Relaxed structures: P63/mmc V2AlC(0001) on P21/m TiS3(001)

12 cells of V2AlC(0001) on 5 of TiS3(001), with [1-100] along [100]; the film is strained by +0.0% and −1.5% in the plane and +0.4% along its normal. The learned potential PET-MAD placed the film on the substrate, for up to three pairs of terminations. DFT then relaxed up to 6 Å on each side of the interface, with the rest of the substrate held and the rest of the film rigid, and the same atoms of each slab alone.

The interface (24 Al, 24 C, 90 S, 30 Ti and 48 V atoms), relaxed in r2SCAN+rVV10:
216
Lattice="0 4.9879 0 -17.0142 0 0 0 0 50.4" pbc="T T F"
S -16.169 1.92 7.188
S -12.767 1.92 7.188
S -9.364 1.92 7.188
S -5.961 1.92 7.188
S -2.558 1.92 7.188
S -16.159 4.876 7.184
S -12.756 4.876 7.184
S -9.353 4.876 7.184
S -5.95 4.876 7.184
S -2.547 4.876 7.184
Ti -14.462 0.905 8.684
Ti -11.059 0.905 8.684
Ti -7.656 0.905 8.684
Ti -4.253 0.905 8.684
Ti -0.851 0.905 8.684
S -14.462 3.399 9.584
S -11.059 3.399 9.584
S -7.656 3.399 9.584
S -4.253 3.399 9.584
S -0.85 3.399 9.584
S -16.163 0.9 10.448
S -12.76 0.9 10.448
S -9.357 0.9 10.448
S -5.954 0.9 10.448
S -2.551 0.9 10.448
Ti -16.163 3.394 11.343
Ti -12.761 3.394 11.343
Ti -9.358 3.394 11.343
Ti -5.955 3.394 11.343
Ti -2.552 3.394 11.343
S -14.462 2.369 12.832
S -11.059 2.369 12.832
S -7.656 2.369 12.832
S -4.253 2.369 12.832
S -0.851 2.369 12.832
S -14.462 4.398 12.86
S -11.059 4.398 12.86
S -7.656 4.398 12.86
S -4.253 4.398 12.86
S -0.851 4.398 12.86
S -16.163 1.03 15.894
S -12.761 1.03 15.894
S -9.358 1.03 15.894
S -5.955 1.03 15.894
S -2.552 1.03 15.894
S -16.163 3.06 15.921
S -12.761 3.06 15.921
S -9.358 3.06 15.921
S -5.955 3.06 15.921
S -2.552 3.06 15.921
Ti -14.462 2.034 17.41
Ti -11.059 2.034 17.41
Ti -7.656 2.034 17.41
Ti -4.253 2.034 17.41
Ti -0.851 2.034 17.41
S -14.462 4.532 18.307
S -11.059 4.532 18.307
S -7.656 4.532 18.307
S -4.253 4.532 18.307
S -0.851 4.532 18.307
S -16.163 2.034 19.183
S -12.761 2.034 19.183
S -9.358 2.034 19.183
S -5.955 2.034 19.183
S -2.552 2.034 19.183
Ti -16.163 4.531 20.08
Ti -12.761 4.531 20.08
Ti -9.358 4.531 20.08
Ti -5.955 4.531 20.08
Ti -2.552 4.531 20.08
S -14.462 0.547 21.596
S -11.059 0.547 21.596
S -7.656 0.547 21.596
S -4.253 0.547 21.596
S -0.851 0.547 21.596
S -14.462 3.506 21.569
S -11.059 3.506 21.569
S -7.656 3.506 21.569
S -4.253 3.506 21.569
S -0.851 3.506 21.569
S -16.163 2.167 24.631
S -12.761 2.167 24.631
S -9.358 2.167 24.631
S -5.955 2.167 24.631
S -2.552 2.167 24.631
S -16.163 4.196 24.658
S -12.761 4.196 24.658
S -9.358 4.196 24.658
S -5.955 4.196 24.658
S -2.552 4.196 24.658
Ti -14.462 3.171 26.147
Ti -11.059 3.171 26.147
Ti -7.656 3.171 26.147
Ti -4.253 3.171 26.147
Ti -0.851 3.171 26.147
S -14.375 0.673 27.021
S -11.034 0.692 26.977
S -7.68 0.71 27.02
S -4.375 0.667 27.031
S -0.774 0.654 27.158
S -2.567 3.128 27.915
S -12.754 3.193 27.913
S -9.371 3.194 27.904
S -16.161 3.138 28.002
S -6.018 3.188 28.009
Ti -2.68 0.554 28.616
Ti -12.662 0.767 28.739
Ti -9.394 0.764 28.706
Ti -6.06 0.644 28.776
Ti -15.869 0.676 28.815
S -10.928 1.745 30.438
S -14.048 1.746 30.465
S -7.883 1.726 30.483
S -3.89 4.349 30.517
S -2.217 1.798 30.65
S -9.334 4.248 30.593
S -12.338 4.257 30.6
S -0.879 4.346 30.608
S -5.184 1.819 30.661
S -15.256 4.264 30.675
V -9.429 0.914 32.136
V -10.868 3.438 32.134
V -12.347 0.922 32.159
V -3.779 0.95 32.215
V -13.763 3.432 32.178
V -8.029 3.404 32.226
V -5.202 3.443 32.242
V -2.359 3.469 32.191
V -15.185 0.919 32.272
V -0.956 0.931 32.303
V -6.601 0.952 32.251
V -16.593 3.473 32.31
C -10.895 0.107 33.312
C -12.308 2.605 33.334
C -9.439 2.612 33.324
C -16.567 0.08 33.446
C -13.747 0.11 33.359
C -8.041 0.082 33.364
C -5.212 0.103 33.402
C -2.359 0.122 33.405
C -15.16 2.599 33.408
C -6.619 2.578 33.382
C -3.813 2.63 33.372
C -0.979 2.606 33.432
V -13.706 1.767 34.444
V -10.873 1.764 34.384
V -12.305 4.258 34.417
V -9.492 4.267 34.439
V -16.563 1.757 34.489
V -8.064 1.752 34.458
V -5.204 1.76 34.489
V -2.413 1.781 34.476
V -6.637 4.249 34.455
V -15.119 4.251 34.506
V -3.784 4.271 34.475
V -0.984 4.253 34.53
Al -15.142 0.919 36.644
Al -12.307 0.919 36.644
Al -9.471 0.919 36.644
Al -6.635 0.919 36.644
Al -3.8 0.919 36.644
Al -0.964 0.919 36.644
Al -16.56 3.414 36.644
Al -13.725 3.414 36.644
Al -10.889 3.414 36.644
Al -8.053 3.414 36.644
Al -5.218 3.414 36.644
Al -2.382 3.414 36.644
V -16.56 1.761 38.798
V -13.724 1.761 38.798
V -10.888 1.761 38.798
V -8.053 1.761 38.798
V -5.217 1.761 38.798
V -2.381 1.761 38.798
V -15.142 4.255 38.798
V -12.306 4.255 38.798
V -9.471 4.255 38.798
V -6.635 4.255 38.798
V -3.799 4.255 38.798
V -0.963 4.255 38.798
C -16.56 0.101 39.94
C -13.725 0.101 39.94
C -10.889 0.101 39.94
C -8.053 0.101 39.94
C -5.218 0.101 39.94
C -2.382 0.101 39.94
C -15.142 2.595 39.94
C -12.307 2.595 39.94
C -9.471 2.595 39.94
C -6.635 2.595 39.94
C -3.8 2.595 39.94
C -0.964 2.595 39.94
V -15.142 0.932 41.071
V -12.306 0.932 41.071
V -9.47 0.932 41.071
V -6.635 0.932 41.071
V -3.799 0.932 41.071
V -0.963 0.932 41.071
V -16.56 3.426 41.071
V -13.724 3.426 41.071
V -10.888 3.426 41.071
V -8.053 3.426 41.071
V -5.217 3.426 41.071
V -2.381 3.426 41.071
Al -16.559 1.77 43.279
Al -13.723 1.77 43.279
Al -10.888 1.77 43.279
Al -8.052 1.77 43.279
Al -5.216 1.77 43.279
Al -2.381 1.77 43.279
Al -15.141 4.264 43.279
Al -12.306 4.264 43.279
Al -9.47 4.264 43.279
Al -6.634 4.264 43.279
Al -3.799 4.264 43.279
Al -0.963 4.264 43.279

The strained slab of P63/mmc V2AlC(0001) alone (24 Al, 24 C and 48 V atoms), relaxed in r2SCAN+rVV10:
96
Lattice="0 4.9879 0 -17.0142 0 0 0 0 25.6" pbc="T T F"
V -15.19 0.927 7.29
V -12.354 0.928 7.291
V -9.518 0.928 7.29
V -6.682 0.927 7.29
V -3.846 0.928 7.29
V -1.011 0.928 7.29
V -16.607 3.421 7.29
V -13.771 3.422 7.29
V -10.936 3.421 7.29
V -8.1 3.422 7.29
V -5.264 3.421 7.29
V -2.429 3.422 7.29
C -16.607 0.093 8.344
C -13.771 0.093 8.344
C -10.936 0.093 8.343
C -8.1 0.093 8.344
C -5.264 0.093 8.343
C -2.429 0.093 8.344
C -15.189 2.587 8.343
C -12.354 2.587 8.344
C -9.518 2.587 8.344
C -6.682 2.587 8.343
C -3.847 2.587 8.344
C -1.011 2.587 8.343
V -16.607 1.755 9.502
V -13.771 1.755 9.502
V -10.935 1.755 9.502
V -8.1 1.755 9.502
V -5.264 1.754 9.502
V -2.429 1.755 9.502
V -15.189 4.248 9.502
V -12.353 4.249 9.502
V -9.518 4.249 9.502
V -6.682 4.248 9.502
V -3.846 4.249 9.502
V -1.011 4.248 9.502
Al -15.189 0.909 11.675
Al -12.353 0.909 11.675
Al -9.518 0.909 11.675
Al -6.682 0.909 11.675
Al -3.846 0.909 11.675
Al -1.01 0.909 11.675
Al -16.607 3.403 11.675
Al -13.771 3.403 11.675
Al -10.935 3.403 11.675
Al -8.1 3.403 11.675
Al -5.264 3.403 11.675
Al -2.428 3.403 11.675
V -16.606 1.75 13.83
V -13.771 1.75 13.83
V -10.935 1.75 13.83
V -8.099 1.75 13.83
V -5.263 1.75 13.83
V -2.428 1.75 13.83
V -15.188 4.244 13.83
V -12.353 4.244 13.83
V -9.517 4.244 13.83
V -6.681 4.244 13.83
V -3.846 4.244 13.83
V -1.01 4.244 13.83
C -16.607 0.09 14.971
C -13.771 0.09 14.971
C -10.935 0.09 14.971
C -8.1 0.09 14.971
C -5.264 0.09 14.971
C -2.428 0.09 14.971
C -15.189 2.584 14.971
C -12.353 2.584 14.971
C -9.518 2.584 14.971
C -6.682 2.584 14.971
C -3.846 2.584 14.971
C -1.01 2.584 14.971
V -15.188 0.922 16.102
V -12.352 0.922 16.102
V -9.517 0.922 16.102
V -6.681 0.922 16.102
V -3.845 0.922 16.102
V -1.01 0.922 16.102
V -16.606 3.416 16.102
V -13.77 3.416 16.102
V -10.935 3.416 16.102
V -8.099 3.416 16.102
V -5.263 3.416 16.102
V -2.428 3.416 16.102
Al -16.606 1.76 18.31
Al -13.77 1.76 18.31
Al -10.934 1.76 18.31
Al -8.099 1.76 18.31
Al -5.263 1.76 18.31
Al -2.427 1.76 18.31
Al -15.188 4.253 18.31
Al -12.352 4.253 18.31
Al -9.517 4.253 18.31
Al -6.681 4.253 18.31
Al -3.845 4.253 18.31
Al -1.009 4.253 18.31
